Relaxed structures from a DFT study of atomic H adsorbed on Ir(111) precovered with 7.8 Si per nm²

They can include metastable forms and reference structures, such as a clean host or a free molecule. Learned potentials proposed many of the starting structures, and made any amorphous part.

A slab (HIr96Si8), relaxed in rev-vdW-DF2 with the first 64 atoms held:
105
Lattice="10.9144 0 0 -5.4572 9.4522 0 0 0 27.5" pbc="T T F"
Ir 1.364 0.788 6
Ir 4.093 0.788 6
Ir 6.822 0.788 6
Ir 9.55 0.788 6
Ir 0 3.151 6
Ir 2.729 3.151 6
Ir 5.457 3.151 6
Ir 8.186 3.151 6
Ir -1.364 5.514 6
Ir 1.364 5.514 6
Ir 4.093 5.514 6
Ir 6.822 5.514 6
Ir -2.729 7.877 6
Ir 0 7.877 6
Ir 2.729 7.877 6
Ir 5.457 7.877 6
Ir 0 0 8.228
Ir 2.729 0 8.228
Ir 5.457 0 8.228
Ir 8.186 0 8.228
Ir -1.364 2.363 8.228
Ir 1.364 2.363 8.228
Ir 4.093 2.363 8.228
Ir 6.822 2.363 8.228
Ir -2.729 4.726 8.228
Ir 0 4.726 8.228
Ir 2.729 4.726 8.228
Ir 5.457 4.726 8.228
Ir -4.093 7.089 8.228
Ir -1.364 7.089 8.228
Ir 1.364 7.089 8.228
Ir 4.093 7.089 8.228
Ir 0 1.575 10.456
Ir 2.729 1.575 10.456
Ir 5.457 1.575 10.456
Ir 8.186 1.575 10.456
Ir -1.364 3.938 10.456
Ir 1.364 3.938 10.456
Ir 4.093 3.938 10.456
Ir 6.822 3.938 10.456
Ir -2.729 6.301 10.456
Ir 0 6.301 10.456
Ir 2.729 6.301 10.456
Ir 5.457 6.301 10.456
Ir -4.093 8.665 10.456
Ir -1.364 8.665 10.456
Ir 1.364 8.665 10.456
Ir 4.093 8.665 10.456
Ir 1.364 0.788 12.684
Ir 4.093 0.788 12.684
Ir 6.822 0.788 12.684
Ir 9.55 0.788 12.684
Ir 0 3.151 12.684
Ir 2.729 3.151 12.684
Ir 5.457 3.151 12.684
Ir 8.186 3.151 12.684
Ir -1.364 5.514 12.684
Ir 1.364 5.514 12.684
Ir 4.093 5.514 12.684
Ir 6.822 5.514 12.684
Ir -2.729 7.877 12.684
Ir 0 7.877 12.684
Ir 2.729 7.877 12.684
Ir 5.457 7.877 12.684
Ir -1.351 2.349 14.895
Ir 1.371 2.36 14.883
Ir 4.105 2.352 14.901
Ir 6.827 2.365 14.884
Ir 0 4.728 14.887
Ir 2.726 4.717 14.903
Ir 5.455 4.726 14.889
Ir 8.185 4.715 14.894
Ir -4.085 7.087 14.89
Ir -1.349 7.075 14.899
Ir 1.387 7.083 14.911
Ir 4.105 7.074 14.904
Ir -2.734 9.437 14.9
Ir 0.001 9.449 14.892
Ir 2.729 9.438 14.901
Ir 5.451 9.446 14.902
Ir 0.038 1.566 17.129
Ir 5.492 1.563 17.13
Ir 1.341 3.921 17.118
Ir 6.808 3.929 17.128
Ir 0.036 6.287 17.136
Ir 5.514 6.274 17.113
Ir -4.101 8.656 17.137
Ir 1.344 8.659 17.134
Ir 2.708 1.567 17.166
Ir 8.163 1.583 17.152
Ir -1.327 3.927 17.179
Ir 4.131 3.919 17.18
Ir -2.74 6.294 17.172
Ir 2.707 6.282 17.246
Ir -1.325 8.651 17.18
Ir 4.124 8.676 17.205
Si 4.253 7.051 18.893
Si 8.072 0.021 18.991
Si -1.258 2.288 18.993
Si 4.192 2.279 18.998
Si 2.587 4.585 19.001
Si 8.101 4.668 18.995
Si -1.254 7.017 19
Si -2.803 9.397 18.999
H 4.356 7.022 20.384

A slab (HIr96Si8), relaxed in rev-vdW-DF2 with the first 64 atoms held:
105
Lattice="10.9144 0 0 -5.4572 9.4522 0 0 0 27.5" pbc="T T F"
Ir 1.364 0.788 6
Ir 4.093 0.788 6
Ir 6.822 0.788 6
Ir 9.55 0.788 6
Ir 0 3.151 6
Ir 2.729 3.151 6
Ir 5.457 3.151 6
Ir 8.186 3.151 6
Ir -1.364 5.514 6
Ir 1.364 5.514 6
Ir 4.093 5.514 6
Ir 6.822 5.514 6
Ir -2.729 7.877 6
Ir 0 7.877 6
Ir 2.729 7.877 6
Ir 5.457 7.877 6
Ir 0 0 8.228
Ir 2.729 0 8.228
Ir 5.457 0 8.228
Ir 8.186 0 8.228
Ir -1.364 2.363 8.228
Ir 1.364 2.363 8.228
Ir 4.093 2.363 8.228
Ir 6.822 2.363 8.228
Ir -2.729 4.726 8.228
Ir 0 4.726 8.228
Ir 2.729 4.726 8.228
Ir 5.457 4.726 8.228
Ir -4.093 7.089 8.228
Ir -1.364 7.089 8.228
Ir 1.364 7.089 8.228
Ir 4.093 7.089 8.228
Ir 0 1.575 10.456
Ir 2.729 1.575 10.456
Ir 5.457 1.575 10.456
Ir 8.186 1.575 10.456
Ir -1.364 3.938 10.456
Ir 1.364 3.938 10.456
Ir 4.093 3.938 10.456
Ir 6.822 3.938 10.456
Ir -2.729 6.301 10.456
Ir 0 6.301 10.456
Ir 2.729 6.301 10.456
Ir 5.457 6.301 10.456
Ir -4.093 8.665 10.456
Ir -1.364 8.665 10.456
Ir 1.364 8.665 10.456
Ir 4.093 8.665 10.456
Ir 1.364 0.788 12.684
Ir 4.093 0.788 12.684
Ir 6.822 0.788 12.684
Ir 9.55 0.788 12.684
Ir 0 3.151 12.684
Ir 2.729 3.151 12.684
Ir 5.457 3.151 12.684
Ir 8.186 3.151 12.684
Ir -1.364 5.514 12.684
Ir 1.364 5.514 12.684
Ir 4.093 5.514 12.684
Ir 6.822 5.514 12.684
Ir -2.729 7.877 12.684
Ir 0 7.877 12.684
Ir 2.729 7.877 12.684
Ir 5.457 7.877 12.684
Ir -1.355 2.352 14.903
Ir 1.37 2.367 14.882
Ir 4.107 2.352 14.897
Ir 6.832 2.358 14.878
Ir 0 4.715 14.868
Ir 2.723 4.718 14.899
Ir 5.456 4.73 14.883
Ir 8.18 4.713 14.9
Ir -4.074 7.084 14.907
Ir -1.355 7.078 14.924
Ir 1.364 7.089 14.911
Ir 4.106 7.077 14.893
Ir -2.736 9.448 14.883
Ir 2.741 9.443 14.886
Ir -5.454 9.451 14.889
Ir -0.001 9.451 14.91
Ir 0.04 1.57 17.12
Ir 2.711 1.586 17.147
Ir 5.495 1.589 17.132
Ir 1.345 3.944 17.124
Ir 6.8 3.93 17.113
Ir 0.014 6.298 17.134
Ir 5.489 6.297 17.126
Ir -4.094 8.67 17.133
Ir 8.168 1.571 17.163
Ir -1.32 3.944 17.18
Ir 4.13 3.936 17.178
Ir -2.735 6.309 17.204
Ir 2.726 6.294 17.173
Ir -1.335 8.652 17.205
Ir 1.355 8.67 17.198
Ir 4.132 8.662 17.169
H -2.779 6.447 18.852
Si 2.644 -0.001 18.99
Si -1.215 2.293 18.997
Si 4.186 2.297 18.995
Si 8.08 4.552 18.994
Si 2.64 4.66 18.997
Si 4.208 7.016 18.999
Si 0.007 7.756 19.025
Si 2.754 9.439 19.038
